Relaxed structures from a DFT study of these cases, among others:
- tricarbonyl(trimethylenemethane)ruthenium adsorbed on a full inhibitor layer of acetic acid (bound by AcOH + OH* → C2H3O2* + H2O; 5.7 per nm²) on wurtzite CoO(0001) with 5.7 bridging OH per nm² (a model of cobalt's native oxide)
- the reaction [C2H3O2]* + Ru(tmm)(CO)3 → [C2H3O2]Ru(tmm)(CO)2* + CO (Ru(tmm)(CO)3 = tricarbonyl(trimethylenemethane)ruthenium) at a full inhibitor layer of acetic acid (bound by AcOH + OH* → C2H3O2* + H2O; 5.7 per nm²) on wurtzite CoO(0001) with 5.7 bridging OH per nm² (a model of cobalt's native oxide)
- the reaction Ru(tmm)(CO)3 → C7H5O3Ru* + H* (by C-H scission; Ru(tmm)(CO)3 = tricarbonyl(trimethylenemethane)ruthenium) at a full inhibitor layer of acetic acid (bound by AcOH + OH* → C2H3O2* + H2O; 5.7 per nm²) on wurtzite CoO(0001) with 5.7 bridging OH per nm² (a model of cobalt's native oxide)
- the reaction Ru(tmm)(CO)3 → Ru(tmm)(CO)2* + CO (Ru(tmm)(CO)3 = tricarbonyl(trimethylenemethane)ruthenium) at a full inhibitor layer of acetic acid (bound by AcOH + OH* → C2H3O2* + H2O; 5.7 per nm²) on wurtzite CoO(0001) with 5.7 bridging OH per nm² (a model of cobalt's native oxide)
- tricarbonyl(trimethylenemethane)ruthenium adsorbed on a full inhibitor layer of acetic acid (bound by AcOH + OH* → C2H3O2* + H2O; 5.7 per nm²), less one molecule per cell, on wurtzite CoO(0001) with 5.7 bridging OH per nm² (a model of cobalt's native oxide)
- the reaction O-H* + Ru(tmm)(CO)3 → O-Ru(CO)3(tmm·H)* (Ru(tmm)(CO)3 = tricarbonyl(trimethylenemethane)ruthenium) at a full inhibitor layer of acetic acid (bound by AcOH + OH* → C2H3O2* + H2O; 5.7 per nm²), less one molecule per cell, on wurtzite CoO(0001) with 5.7 bridging OH per nm² (a model of cobalt's native oxide)
- the reaction Ru(tmm)(CO)3 → C7H5O3Ru* + H* (by C-H scission, and then H2O leaves to the gas; Ru(tmm)(CO)3 = tricarbonyl(trimethylenemethane)ruthenium) at a full inhibitor layer of acetic acid (bound by AcOH + OH* → C2H3O2* + H2O; 5.7 per nm²), less one molecule per cell, on wurtzite CoO(0001) with 5.7 bridging OH per nm² (a model of cobalt's native oxide)
- the reaction Ru(tmm)(CO)3 → Ru(tmm)(CO)2* + CO (Ru(tmm)(CO)3 = tricarbonyl(trimethylenemethane)ruthenium) at a full inhibitor layer of acetic acid (bound by AcOH + OH* → C2H3O2* + H2O; 5.7 per nm²), less one molecule per cell, on wurtzite CoO(0001) with 5.7 bridging OH per nm² (a model of cobalt's native oxide)

They can include metastable forms and reference structures, such as a clean host or a free molecule. Learned potentials proposed many of the starting structures, and made any amorphous part.

A slab (C21Co48H36O66Ru), relaxed in r2SCAN+rVV10 with the first 40 atoms held:
172
Lattice="12.7368 0 0 -6.3684 11.0304 0 0 0 30" pbc="T T F"
H 1.754 0.906 6
H 8.122 0.905 6.001
H 0.161 3.662 6
H 6.529 3.664 6.001
H -1.429 6.42 6.001
H 4.937 6.42 6
H -3.023 9.176 6.001
H 3.343 9.177 6.001
O 1.616 0.841 6.953
O 7.983 0.842 6.953
O 4.662 0.851 7.036
O 11.029 0.853 7.035
O 0.023 3.599 6.952
O 3.07 3.609 7.035
O 6.391 3.6 6.953
O 9.437 3.61 7.036
O -1.568 6.356 6.953
O 1.477 6.366 7.035
O 4.799 6.357 6.953
O 7.845 6.368 7.035
O -3.161 9.113 6.953
O -0.115 9.124 7.035
O 3.206 9.114 6.953
O 6.253 9.125 7.036
Co -0.131 1.685 7.573
Co 6.237 1.686 7.574
Co -1.722 4.443 7.574
Co 4.645 4.444 7.575
Co -3.314 7.199 7.574
Co 3.053 7.201 7.575
Co -4.906 9.958 7.574
Co 1.461 9.959 7.574
Co 3.227 1.888 7.74
Co 9.595 1.89 7.74
Co 1.635 4.645 7.739
Co 8.002 4.647 7.74
Co 0.044 7.403 7.741
Co 6.411 7.405 7.74
Co -1.549 10.16 7.74
Co 4.818 10.162 7.739
O 6.331 1.814 9.523
O -0.071 1.852 9.545
O -1.679 4.591 9.526
O 4.703 4.618 9.532
O 3.158 7.34 9.546
O -3.244 7.362 9.526
O -4.766 10.134 9.529
O 1.61 10.115 9.509
O 3.156 1.839 9.687
O 9.538 1.847 9.693
O 1.555 4.555 9.699
O 7.894 4.58 9.678
O 0.032 7.34 9.662
O 6.288 7.339 9.681
O -1.634 10.073 9.679
O 4.791 10.147 9.685
Co -1.633 6.444 10.113
Co 1.513 0.934 10.217
Co 7.915 0.905 10.213
Co -0.105 3.681 10.234
Co 6.253 3.653 10.213
Co 0.025 9.211 10.231
Co 3.177 9.181 10.197
Co 4.763 0.905 10.289
Co 9.494 3.691 10.339
Co 1.606 6.412 10.332
Co 4.698 6.402 10.313
Co 7.912 6.443 10.272
Co -3.245 9.166 10.283
Co 6.399 9.206 10.266
Co 11.123 0.951 10.39
Co 3.184 3.684 10.359
O -1.486 6.455 12.029
O 7.945 0.813 12.148
O 6.192 3.578 12.115
O 3.292 9.181 12.135
O 4.7 0.842 12.243
O 1.479 0.942 12.167
O -0.167 3.71 12.196
O 7.912 6.461 12.225
O 0.066 9.22 12.164
O 6.461 9.197 12.203
O 3.222 3.676 12.321
O 9.425 3.698 12.311
O 1.582 6.377 12.299
O 4.716 6.368 12.284
O -3.184 9.082 12.255
O 11.038 0.949 12.373
Co -3.123 7.225 12.746
Co 3.115 1.799 12.847
Co 6.351 1.775 12.752
Co 1.529 4.5 12.848
Co 7.773 4.591 12.838
Co -1.706 4.688 12.825
Co 0.015 7.393 12.836
Co 1.694 10.038 12.84
Co -0.07 1.889 12.907
Co 3.164 7.383 12.867
Co 6.3 7.354 12.899
Co -1.56 10.031 12.858
Co 4.858 10.095 12.864
Co -4.71 10.152 12.859
Co 9.393 1.845 12.969
Co 4.759 4.626 13.245
O 6.469 4.897 14.233
O -2.647 5.874 14.227
O 6.581 1.549 14.659
O 1.199 4.188 14.741
O 3.054 1.419 14.76
O 8.798 1.905 14.833
O 0.101 2.221 14.819
O -0.252 7.695 14.75
O 2.966 7.788 14.765
O 6.158 7.832 14.799
O -1.397 9.636 14.769
O 1.954 9.798 14.768
O 5.23 9.883 14.778
O -4.33 10.438 14.759
C 3.897 5.001 14.915
H 6.519 5.337 15.089
C 2.605 0.387 15.333
C 7.661 1.607 15.314
C -0.793 8.678 15.332
C 2.539 8.829 15.339
C 5.822 8.927 15.35
C 0.646 3.229 15.36
C -2.797 5.969 15.515
H -3.432 8.016 15.456
H 8.016 6.866 15.687
O 3.778 5.117 16.037
C -3.688 7.083 15.968
O -2.239 5.174 16.282
C 2.733 0.319 16.827
C 7.569 1.315 16.78
C -0.754 8.704 16.834
C 2.763 8.939 16.82
C 6.169 9.074 16.803
C 0.635 3.324 16.852
H 7.256 9.059 16.888
H 6.591 0.902 17.013
H -3.638 7.203 17.048
H 3.472 9.751 16.993
H 8.367 0.638 17.071
H -0.033 4.141 17.131
H -3.333 10.347 17.127
H 3.444 1.058 17.187
H 1.635 3.573 17.209
H -0.196 7.858 17.229
H 3.156 8.01 17.222
H -1.775 8.676 17.213
H -0.319 9.647 17.165
H 5.787 10.008 17.207
H 1.753 0.516 17.269
H 7.709 2.239 17.34
H 0.272 2.405 17.303
H 1.839 9.21 17.326
H 5.784 8.221 17.364
O 6.889 4.772 17.624
C 8.018 4.695 17.87
O 10.499 1.721 18.093
C 10.217 2.839 18.09
Ru 9.832 4.664 18.347
H -0.367 5.809 18.996
H -2.237 7.402 18.962
C -2.866 6.649 19.422
C -1.015 5.091 19.488
H -3.827 6.989 19.789
H -0.53 4.216 19.903
C -2.227 5.556 20.08
C 9.61 4.509 20.492
H 10.029 3.608 20.923
H 8.633 4.79 20.867

A slab (C20Co48H36O65Ru), relaxed in r2SCAN+rVV10 with the first 40 atoms held:
170
Lattice="12.7368 0 0 -6.3684 11.0304 0 0 0 30" pbc="T T F"
H 1.754 0.906 6
H 8.122 0.905 6.001
H 0.161 3.662 6
H 6.529 3.664 6.001
H -1.429 6.42 6.001
H 4.937 6.42 6
H -3.023 9.176 6.001
H 3.343 9.177 6.001
O 1.616 0.841 6.953
O 7.983 0.842 6.953
O 4.662 0.851 7.036
O 11.029 0.853 7.035
O 0.023 3.599 6.952
O 3.07 3.609 7.035
O 6.391 3.6 6.953
O 9.437 3.61 7.036
O -1.568 6.356 6.953
O 1.477 6.366 7.035
O 4.799 6.357 6.953
O 7.845 6.368 7.035
O -3.161 9.113 6.953
O -0.115 9.124 7.035
O 3.206 9.114 6.953
O 6.253 9.125 7.036
Co -0.131 1.685 7.573
Co 6.237 1.686 7.574
Co -1.722 4.443 7.574
Co 4.645 4.444 7.575
Co -3.314 7.199 7.574
Co 3.053 7.201 7.575
Co -4.906 9.958 7.574
Co 1.461 9.959 7.574
Co 3.227 1.888 7.74
Co 9.595 1.89 7.74
Co 1.635 4.645 7.739
Co 8.002 4.647 7.74
Co 0.044 7.403 7.741
Co 6.411 7.405 7.74
Co -1.549 10.16 7.74
Co 4.818 10.162 7.739
O 6.338 1.774 9.519
O -0.063 1.851 9.548
O -1.682 4.575 9.534
O 4.723 4.601 9.533
O 3.144 7.345 9.535
O -3.251 7.354 9.529
O -4.755 10.141 9.526
O 1.606 10.096 9.511
O 3.168 1.836 9.691
O 9.542 1.848 9.698
O 1.557 4.548 9.701
O 7.916 4.583 9.676
O 0.011 7.327 9.662
O 6.305 7.344 9.679
O -1.637 10.063 9.68
O 4.781 10.153 9.684
Co -1.649 6.427 10.129
Co 1.522 0.937 10.229
Co 7.931 0.884 10.215
Co 6.291 3.622 10.162
Co -0.105 3.677 10.247
Co 0.018 9.198 10.234
Co 3.177 9.178 10.207
Co 6.4 9.221 10.243
Co 4.765 0.889 10.305
Co 1.596 6.41 10.318
Co 4.696 6.413 10.263
Co 7.916 6.436 10.296
Co -3.247 9.156 10.289
Co 11.13 0.956 10.399
Co 3.185 3.678 10.356
Co 9.496 3.686 10.375
O -1.526 6.445 12.049
O 7.995 0.758 12.149
O 6.321 3.451 12.064
O 3.306 9.155 12.143
O 1.495 0.959 12.177
O -0.169 3.726 12.213
O 4.706 6.393 12.227
O 7.886 6.437 12.25
O 0.056 9.206 12.168
O 6.461 9.236 12.179
O 4.703 0.816 12.259
O 3.229 3.679 12.335
O 1.569 6.387 12.281
O -3.198 9.062 12.261
O 11.067 0.959 12.385
O 9.402 3.695 12.351
Co 6.389 1.669 12.77
Co 1.527 4.524 12.845
Co -3.157 7.209 12.787
Co -0.008 7.377 12.828
Co 6.278 7.398 12.834
Co 3.133 1.798 12.883
Co -0.049 1.909 12.935
Co 4.888 4.555 12.89
Co 7.745 4.578 12.927
Co -1.722 4.678 12.854
Co 3.158 7.361 12.88
Co -1.571 10.002 12.873
Co 1.7 9.989 12.85
Co 4.856 10.101 12.868
Co -4.705 10.163 12.855
Co 9.409 1.83 12.976
O 6.295 4.86 14.221
O -2.69 5.83 14.264
O 6.624 1.468 14.674
O 1.4 4.169 14.74
O -0.275 7.631 14.746
O 3.086 1.341 14.779
O 0.195 2.267 14.836
H 6.23 5.59 14.847
O 2.976 7.699 14.789
O 6.171 7.797 14.756
O -1.443 9.557 14.778
O 1.945 9.702 14.771
O 5.208 9.831 14.777
O -4.366 10.397 14.765
O 8.836 1.851 14.85
C 2.605 0.322 15.346
C 7.702 1.546 15.331
C -0.848 8.59 15.336
C 5.806 8.87 15.334
C 0.829 3.228 15.367
C 2.531 8.739 15.353
C -2.82 5.849 15.56
H -3.701 7.807 15.561
H 7.926 6.495 15.89
C -3.798 6.853 16.087
O -2.181 5.07 16.276
C 2.742 0.226 16.837
C 7.59 1.227 16.79
C -0.865 8.565 16.839
C 2.718 8.86 16.838
C 6.13 8.987 16.795
H 7.33 0.17 16.859
C 0.902 3.29 16.858
H 7.216 9.013 16.891
H 3.288 9.767 17.043
H -3.221 10.28 17.097
H 3.385 1.015 17.219
H 6.774 1.802 17.226
H 1.9 3.6 17.166
H 0.192 4.052 17.19
H -3.683 6.976 17.162
H -0.27 7.741 17.223
H 3.229 7.989 17.238
H -1.895 8.446 17.173
H -0.515 9.522 17.228
H 5.706 9.893 17.22
H 1.752 0.304 17.289
H 8.518 1.407 17.319
H 0.621 2.344 17.309
H 5.775 8.104 17.328
H 1.751 8.971 17.327
O 10.876 1.57 18.028
O 7.081 4.29 18.025
C 10.559 2.68 18.063
C 8.234 4.327 18.091
Ru 10.084 4.471 18.378
H -0.185 5.846 18.884
H -2.203 7.26 19.011
C -0.732 5.064 19.399
C -2.724 6.439 19.489
H -0.141 4.234 19.767
H -3.685 6.676 19.929
C -1.94 5.402 20.077
C 10.032 4.269 20.528
H 10.565 3.406 20.91
H 9.062 4.448 20.976

A slab (C21Co48H34O65Ru), relaxed in r2SCAN+rVV10 with the first 40 atoms held:
169
Lattice="12.7368 0 0 -6.3684 11.0304 0 0 0 30" pbc="T T F"
H 1.754 0.906 6
H 8.122 0.905 6.001
H 0.161 3.662 6
H 6.529 3.664 6.001
H -1.429 6.42 6.001
H 4.937 6.42 6
H -3.023 9.176 6.001
H 3.343 9.177 6.001
O 1.616 0.841 6.953
O 7.983 0.842 6.953
O 4.662 0.851 7.036
O 11.029 0.853 7.035
O 0.023 3.599 6.952
O 3.07 3.609 7.035
O 6.391 3.6 6.953
O 9.437 3.61 7.036
O -1.568 6.356 6.953
O 1.477 6.366 7.035
O 4.799 6.357 6.953
O 7.845 6.368 7.035
O -3.161 9.113 6.953
O -0.115 9.124 7.035
O 3.206 9.114 6.953
O 6.253 9.125 7.036
Co -0.131 1.685 7.573
Co 6.237 1.686 7.574
Co -1.722 4.443 7.574
Co 4.645 4.444 7.575
Co -3.314 7.199 7.574
Co 3.053 7.201 7.575
Co -4.906 9.958 7.574
Co 1.461 9.959 7.574
Co 3.227 1.888 7.74
Co 9.595 1.89 7.74
Co 1.635 4.645 7.739
Co 8.002 4.647 7.74
Co 0.044 7.403 7.741
Co 6.411 7.405 7.74
Co -1.549 10.16 7.74
Co 4.818 10.162 7.739
O -0.043 1.857 9.525
O 6.332 1.855 9.543
O -1.654 4.629 9.519
O 3.142 7.312 9.549
O -3.246 7.351 9.538
O -4.757 10.13 9.514
O 1.596 10.11 9.51
O 4.715 4.588 9.555
O 3.189 1.818 9.684
O 9.536 1.831 9.68
O 1.547 4.574 9.683
O 7.847 4.579 9.688
O -0.011 7.327 9.676
O 6.283 7.324 9.68
O -1.621 10.1 9.685
O 4.758 10.121 9.666
Co 1.534 0.929 10.196
Co 7.9 0.903 10.201
Co -0.097 3.684 10.221
Co 9.504 3.707 10.231
Co -1.658 6.45 10.226
Co 0.017 9.197 10.241
Co 3.153 9.155 10.194
Co 6.39 9.208 10.206
Co 4.792 0.918 10.336
Co 11.148 0.935 10.319
Co 6.24 3.65 10.33
Co 3.152 3.671 10.326
Co 4.69 6.386 10.315
Co 7.911 6.447 10.286
Co -3.231 9.169 10.265
Co 1.575 6.415 10.354
O 7.959 0.82 12.137
O 1.53 0.93 12.134
O 3.276 9.127 12.128
O 6.438 9.249 12.131
O -0.158 3.677 12.162
O 9.449 3.72 12.185
O -1.589 6.471 12.167
O -3.172 9.118 12.223
O 0.064 9.21 12.174
O 4.823 0.908 12.304
O 11.126 0.916 12.279
O 3.081 3.635 12.272
O 6.214 3.61 12.307
O 4.755 6.349 12.294
O 1.528 6.383 12.316
O 7.872 6.452 12.252
Co 7.822 4.592 12.736
Co 3.153 1.771 12.844
Co 9.498 1.858 12.756
Co -1.688 4.659 12.84
Co 6.286 7.438 12.825
Co 1.705 10.036 12.822
Co -4.716 10.144 12.821
Co -1.551 10.062 12.842
Co 4.826 10.079 12.841
Co -0.012 1.864 12.873
Co 1.465 4.516 12.91
Co -3.2 7.297 12.892
Co 3.171 7.321 12.867
Co -0.024 7.403 12.911
Co 6.459 1.767 12.961
Co 4.63 4.552 13.131
O 3.069 1.234 14.73
O 9.306 1.796 14.671
O -2.078 4.876 14.742
O 2.759 7.692 14.728
O 6.379 7.978 14.701
O -1.527 9.665 14.745
O 1.893 9.767 14.748
O -4.562 10.408 14.744
O 7.078 1.523 14.82
O 0.086 2.22 14.785
O 0.955 4.299 14.788
O 7.625 4.529 14.811
O -3.205 6.824 14.789
O -0.371 7.732 14.816
O 5.113 9.84 14.759
C 4.111 4.215 15.017
H 3.61 3.245 15.061
C 2.415 0.327 15.316
C 8.249 1.514 15.303
C 0.362 3.33 15.337
C -2.724 5.788 15.332
C 2.302 8.71 15.314
C 5.873 8.979 15.289
C -1.015 8.682 15.35
C 6.883 4.384 15.7
H 5.025 6.666 15.681
C 3.722 5.006 16.145
C 4.543 6.125 16.477
C 2.329 0.382 16.813
C 8.434 1.202 16.76
H -1.12 3.247 16.84
C -0.058 3.481 16.771
C -2.954 5.61 16.808
C -1.233 8.641 16.836
C 2.252 8.662 16.814
C 6.17 9.118 16.753
H 9.434 0.803 16.916
Ru 5.466 4.165 16.902
H 7.226 8.922 16.922
H 9.547 4.568 17.019
H -2.286 8.405 17.003
H 7.675 0.51 17.106
H 1.287 0.556 17.084
H 0.141 4.489 17.127
H 2.096 7.637 17.144
H 5.894 10.107 17.111
H 2.955 1.168 17.216
C 5.469 2.264 17.192
H 2.756 3.357 17.175
H 8.979 6.257 17.154
H 3.214 9.01 17.198
H 1.477 9.318 17.199
H -3.744 10.454 17.239
H 8.332 2.129 17.331
C 3.281 4.293 17.314
H -2.037 5.855 17.346
H -0.616 7.881 17.308
H 5.607 8.364 17.304
H -1.045 9.624 17.266
H 0.481 2.763 17.391
H 4.308 6.677 17.378
O 5.374 1.154 17.461
H 3.021 4.855 18.206
C 6.197 4.695 18.587
O 6.655 5.079 19.567

A slab (C21Co48H36O66Ru), relaxed in r2SCAN+rVV10 with the first 40 atoms held:
172
Lattice="12.7368 0 0 -6.3684 11.0304 0 0 0 30" pbc="T T F"
H 1.754 0.906 6
H 8.122 0.905 6.001
H 0.161 3.662 6
H 6.529 3.664 6.001
H -1.429 6.42 6.001
H 4.937 6.42 6
H -3.023 9.176 6.001
H 3.343 9.177 6.001
O 1.616 0.841 6.953
O 7.983 0.842 6.953
O 4.662 0.851 7.036
O 11.029 0.853 7.035
O 0.023 3.599 6.952
O 3.07 3.609 7.035
O 6.391 3.6 6.953
O 9.437 3.61 7.036
O -1.568 6.356 6.953
O 1.477 6.366 7.035
O 4.799 6.357 6.953
O 7.845 6.368 7.035
O -3.161 9.113 6.953
O -0.115 9.124 7.035
O 3.206 9.114 6.953
O 6.253 9.125 7.036
Co -0.131 1.685 7.573
Co 6.237 1.686 7.574
Co -1.722 4.443 7.574
Co 4.645 4.444 7.575
Co -3.314 7.199 7.574
Co 3.053 7.201 7.575
Co -4.906 9.958 7.574
Co 1.461 9.959 7.574
Co 3.227 1.888 7.74
Co 9.595 1.89 7.74
Co 1.635 4.645 7.739
Co 8.002 4.647 7.74
Co 0.044 7.403 7.741
Co 6.411 7.405 7.74
Co -1.549 10.16 7.74
Co 4.818 10.162 7.739
O -0.05 1.847 9.528
O 6.332 1.854 9.535
O -1.657 4.633 9.519
O -3.23 7.36 9.528
O -4.763 10.126 9.513
O 1.606 10.117 9.51
O 4.696 4.58 9.561
O 3.125 7.31 9.555
O 3.189 1.843 9.692
O 9.546 1.836 9.682
O 1.561 4.57 9.696
O 7.862 4.583 9.672
O 0.002 7.324 9.678
O 6.258 7.31 9.68
O -1.61 10.123 9.685
O 4.761 10.111 9.665
Co 1.543 0.93 10.18
Co 7.904 0.914 10.193
Co -0.096 3.684 10.203
Co 9.504 3.71 10.245
Co -1.649 6.453 10.226
Co 7.916 6.45 10.25
Co -3.219 9.178 10.242
Co 0.023 9.2 10.226
Co 3.156 9.15 10.2
Co 6.387 9.194 10.202
Co 4.79 0.942 10.349
Co 11.144 0.919 10.328
Co 6.252 3.661 10.293
Co 4.663 6.374 10.328
Co 3.152 3.676 10.397
Co 1.572 6.406 10.387
O 1.55 0.908 12.118
O 7.95 0.853 12.129
O -0.171 3.661 12.144
O 3.277 9.135 12.136
O 6.439 9.206 12.133
O 6.274 3.628 12.246
O 9.44 3.715 12.193
O -1.579 6.482 12.167
O 7.891 6.474 12.198
O -3.147 9.14 12.194
O 0.068 9.212 12.158
O 4.807 0.946 12.319
O 11.102 0.857 12.291
O 4.672 6.313 12.318
O 3.091 3.651 12.367
O 1.514 6.368 12.362
Co 6.251 7.373 12.74
Co -0.021 1.825 12.796
Co 9.502 1.853 12.77
Co 7.855 4.624 12.819
Co -1.7 4.657 12.817
Co -4.716 10.12 12.79
Co -1.542 10.087 12.813
Co 1.695 10.066 12.782
Co 3.127 1.771 12.913
Co 6.453 1.807 12.943
Co 1.428 4.495 12.948
Co -3.206 7.319 12.854
Co 3.128 7.347 12.913
Co -0.035 7.419 12.929
Co 4.848 10.031 12.884
Co 4.731 4.499 13.146
O 9.31 1.958 14.682
O 0.063 2.099 14.71
O -2.083 4.982 14.707
O 7.359 4.984 14.75
O 6.297 7.663 14.685
O -1.413 9.801 14.73
O 1.944 10.004 14.714
O -4.52 10.235 14.719
O 3.006 1.131 14.766
O 7.063 1.848 14.816
O 0.8 4.225 14.796
O -3.164 6.954 14.776
O -0.295 7.847 14.836
O 2.749 7.909 14.752
O 5.232 9.643 14.782
H 6.458 4.609 14.981
H 7.298 5.935 14.958
H 4.472 2.85 15.075
C 4.566 3.943 15.074
C 2.473 0.126 15.317
C 8.224 1.859 15.321
C 0.239 3.209 15.295
C -2.557 5.98 15.317
C 5.896 8.705 15.299
C 2.41 8.989 15.309
C -0.83 8.87 15.354
H 4.435 6.51 15.808
C 3.571 4.531 15.917
C 3.826 5.853 16.41
H 2.779 2.656 16.642
H -1.371 3.12 16.639
C -0.294 3.279 16.697
C 2.567 0.033 16.812
C 8.347 1.788 16.814
C -2.363 6.019 16.803
C 6.22 8.764 16.762
C -0.79 9.021 16.849
C 2.572 9.086 16.799
C 2.917 3.701 16.884
H 7.257 8.466 16.902
H -1.297 6.16 16.985
H 3.073 6.326 17.025
H 3.636 9.077 17.033
H 9.363 1.52 17.095
H -3.91 10.033 17.138
H -0.39 10.005 17.096
H 3.508 0.449 17.162
H 1.748 0.613 17.246
H 7.633 1.077 17.218
H 8.103 2.77 17.23
H -0.08 4.235 17.162
H -2.656 5.069 17.247
H -1.811 8.988 17.232
H 6.042 9.759 17.163
H 2.133 10.003 17.179
H 0.13 2.466 17.289
H -2.926 6.828 17.255
H 5.605 8.032 17.292
H -0.202 8.24 17.32
H 2.118 8.222 17.282
H 2.171 4.152 17.527
Ru 4.959 4.272 17.465
C 6.631 5.18 17.639
O 7.578 5.791 17.866
C 5.402 2.48 17.977
O 5.522 1.402 18.354
C 4.389 4.802 19.18
O 3.996 5.141 20.203
